Relaxed point defects in MgAs2 (I4122)

Each is one defect in a periodic cell, named by the atoms that it adds and removes. Nearby atoms may have rearranged, and its site needn't be the most stable one. Unless it was free, the lattice is the bulk crystal's, which may come from another functional.

Zn in place of one As atom (As31Mg16Zn, charge -3), relaxed in r2SCAN:
48
Lattice="-7.9448 7.9448 0 -7.9448 -7.9448 0 -7.9448 0 9.2043" pbc="T T T"
Mg -8.014 0.083 0.002
Zn -12.459 2.194 0.319
As -11.497 -1.954 0.543
As -4.41 1.946 0.535
As -3.535 -1.939 0.724
Mg -8.117 4.175 0.857
Mg -7.899 -3.949 1.107
As -9.97 -0.422 1.747
As -1.876 -0.354 1.727
As -5.999 0.474 1.715
As -13.729 0.615 1.684
Mg -11.872 -3.991 2.261
Mg -11.835 4.034 2.387
As -7.525 2.099 2.781
As -16.267 -1.957 2.853
As -8.396 -1.972 2.851
As -15.376 2.055 2.889
Mg -3.957 -0.049 3.365
Mg -11.967 -0.074 3.503
As -13.857 -4.404 3.973
As -9.88 -3.556 4.019
As -13.837 3.562 4.086
As -9.804 4.448 4.066
Mg -15.896 0.068 4.553
Mg -7.987 0.083 4.571
As -12.351 -5.983 5.101
As -12.306 1.982 5.198
As -11.407 5.979 5.159
As -11.412 -2.065 5.274
Mg -15.709 -3.894 5.82
Mg -15.826 4.09 5.801
As -5.958 0.388 6.242
As -17.876 -0.374 6.309
As -13.859 0.432 6.312
As -9.804 -0.584 6.434
Mg -11.906 4.014 6.894
Mg -11.927 -4.131 6.971
As -15.539 -6.025 7.351
As -15.416 1.987 7.424
As -16.346 -1.908 7.474
As -16.073 5.932 7.582
Mg -19.849 0.109 8.024
Mg -11.858 -0.112 8.057
As -14.118 -4.279 8.397
As -17.871 -3.484 8.625
As -13.878 3.505 8.616
Mg -23.636 -0.007 9.2
As -18.482 3.663 9.186

Zn in place of one As atom (As31Mg16Zn, charge -1), loosely relaxed in r2SCAN:
48
Lattice="-7.9448 7.9448 0 -7.9448 -7.9448 0 -7.9448 0 9.2043" pbc="T T T"
As -11.357 -2.044 0.623
As -3.531 -1.981 0.618
As -4.398 2.002 0.569
Zn -12.623 2.054 0.976
Mg -7.765 -4.023 1.081
Mg -7.95 4.021 1.162
As -13.877 0.019 1.603
As -5.947 0.468 1.703
As -9.823 -0.489 1.752
As -1.982 -0.435 1.761
Mg -11.899 -3.99 2.33
Mg -11.682 3.95 2.381
As -15.293 1.828 2.738
As -7.501 1.998 2.85
As -8.305 -2.076 2.873
As -16.345 -1.97 2.946
Mg -11.847 0.198 3.308
Mg -3.996 -0.022 3.458
As -13.908 -4.417 4.023
As -9.904 -3.555 4.028
As -13.842 3.469 3.954
As -9.912 4.479 4.191
Mg -7.982 -0.014 4.542
Mg -15.931 0.035 4.65
As -11.456 -1.956 5.089
As -12.382 -5.968 5.155
As -12.344 1.981 5.218
As -11.5 6.016 5.265
Mg -15.823 3.996 5.708
Mg -15.798 -3.903 5.834
As -9.928 -0.448 6.304
As -5.996 0.429 6.256
As -13.903 0.466 6.347
As -17.955 -0.343 6.464
Mg -11.902 -3.945 6.851
Mg -11.842 3.959 6.939
As -15.473 -5.977 7.426
As -16.329 -1.894 7.475
As -15.419 2.042 7.485
As -16.356 5.955 7.474
Mg -11.915 -0.021 8.057
Mg -20.175 -0.193 8.172
As -13.827 -4.497 8.524
As -17.773 -3.532 8.625
As -17.899 4.416 8.644
As -13.871 3.567 8.653
Mg -7.999 0.023 9.185
Mg -15.882 0.058 9.195

Zn in place of one As atom (As31Mg16Zn, charge +1), relaxed in r2SCAN:
48
Lattice="-7.9448 7.9448 0 -7.9448 -7.9448 0 -7.9448 0 9.2043" pbc="T T T"
Mg -15.866 0.018 0.034
As -3.427 -1.938 0.521
As -11.371 -2.042 0.649
Zn -13.301 1.994 0.593
As -4.348 1.982 0.582
Mg -7.92 -3.995 1.137
Mg -7.881 3.958 1.17
As -9.84 -0.46 1.727
As -5.886 0.437 1.718
As -13.86 0.081 1.794
As -9.873 7.5 1.778
Mg -11.875 -4.013 2.349
Mg -12.095 4.492 2.482
As -15.391 1.838 2.796
As -16.359 -2.058 2.934
As -8.327 -2.02 2.885
As -7.444 1.963 2.869
Mg -11.793 -0.025 3.454
Mg -3.905 0.083 3.483
As -13.89 -4.405 4.032
As -9.862 -3.549 4.047
As -13.917 3.409 4.002
As -9.971 4.352 4.056
Mg -15.867 -0.072 4.621
Mg -7.904 -0.007 4.593
As -12.356 -5.912 5.216
As -11.388 -1.99 5.189
As -12.359 1.925 5.153
As -11.512 5.95 5.184
Mg -15.863 -3.912 5.747
Mg -15.844 3.978 5.779
As -17.917 -0.395 6.31
As -9.861 -0.431 6.33
As -13.893 0.421 6.338
As -13.92 -7.388 6.367
Mg -11.792 -3.964 6.916
Mg -11.844 3.865 6.889
As -16.356 -1.926 7.434
As -15.389 2.003 7.499
As -16.271 5.985 7.491
As -15.392 -5.819 7.576
Mg -20.052 -0.573 7.861
Mg -11.878 0.029 8.021
As -13.866 -4.055 8.571
As -17.817 -3.534 8.595
As -17.788 4.425 8.644
As -13.832 3.528 8.65
Mg -15.822 0.003 9.196

Zn in place of one As atom (As31Mg16Zn, charge -2, atomic moments summing to 0.4 μB), relaxed in r2SCAN:
48
Lattice="-7.9448 7.9448 0 -7.9448 -7.9448 0 -7.9448 0 9.2043" pbc="T T T"
Mg -7.975 0.076 0.002
As -10.53 3.74 0.01
Zn -12.531 2.284 0.379
As -4.41 1.961 0.528
As -11.47 -1.961 0.579
As -3.636 -1.966 0.695
Mg -8.077 4.194 0.852
Mg -7.902 -3.949 1.091
As -13.708 0.519 1.611
As -1.94 -0.421 1.685
As -5.987 0.492 1.719
As -9.927 -0.427 1.753
Mg -11.861 -3.999 2.27
Mg -11.794 4.061 2.448
As -8.355 -1.973 2.846
As -15.345 1.982 2.798
As -7.498 2.12 2.783
As -16.296 -1.95 2.851
Mg -3.965 0.002 3.397
Mg -11.937 -0.084 3.48
As -13.859 -4.356 3.974
As -9.844 -3.561 3.996
As -13.841 3.498 4.029
As -9.816 4.481 4.116
Mg -15.921 0.07 4.57
Mg -7.982 0.093 4.556
As -12.366 -5.933 5.126
As -11.371 -2.062 5.243
As -12.31 1.953 5.178
As -11.434 6.01 5.174
Mg -15.701 -3.857 5.828
Mg -15.796 4.077 5.78
As -5.971 0.438 6.241
As -17.919 -0.329 6.347
As -13.865 0.411 6.302
As -9.783 -0.587 6.426
Mg -11.889 3.997 6.872
Mg -11.912 -4.053 6.966
As -15.556 -5.997 7.361
As -15.403 1.985 7.417
As -16.368 -1.872 7.464
As -16.087 5.901 7.578
Mg -11.844 -0.083 8.031
Mg -19.977 -0.006 8.053
As -14.127 -4.245 8.364
As -17.869 -3.465 8.611
As -13.865 3.517 8.587
Mg -23.689 -0.022 9.173

Zn in place of one As atom (As31Mg16Zn, atomic moments summing to 0.4 μB), loosely relaxed in r2SCAN:
48
Lattice="-7.9448 7.9448 0 -7.9448 -7.9448 0 -7.9448 0 9.2043" pbc="T T T"
Mg -7.955 -7.913 0.007
As -11.374 -2.046 0.644
As -3.486 -1.954 0.563
As -4.388 1.993 0.573
Zn -12.943 2.091 0.852
Mg -7.861 -4.005 1.114
Mg -7.917 3.995 1.171
As -9.845 -0.466 1.739
As -13.877 0.06 1.715
As -5.927 0.452 1.711
As -1.962 -0.436 1.763
Mg -11.88 -4.015 2.347
Mg -11.828 4.081 2.331
As -15.34 1.849 2.776
As -16.356 -2.002 2.937
As -8.318 -2.031 2.873
As -7.467 1.989 2.866
Mg -11.84 0.032 3.413
Mg -3.966 0.014 3.467
As -13.896 -4.399 4.033
As -9.868 -3.548 4.034
As -13.855 3.455 3.962
As -9.954 4.433 4.116
Mg -15.904 -0.013 4.637
Mg -7.924 -0.009 4.575
As -12.368 -5.937 5.183
As -11.405 -1.985 5.156
As -12.349 1.954 5.181
As -11.513 5.991 5.227
Mg -15.812 3.99 5.738
Mg -15.858 -3.923 5.773
As -9.881 -0.441 6.322
As -13.893 0.436 6.332
As -5.978 0.498 6.323
As -17.933 -0.379 6.393
Mg -11.851 -3.962 6.896
Mg -11.86 3.927 6.91
As -15.445 -5.9 7.49
As -16.347 -1.929 7.459
As -15.395 2.016 7.482
As -16.304 5.968 7.487
Mg -20.073 -0.347 8.035
Mg -11.891 0.01 8.033
As -13.896 -4.261 8.525
As -17.812 -3.54 8.616
As -13.859 3.553 8.648
As -17.842 4.425 8.643
Mg -15.853 0.018 9.188
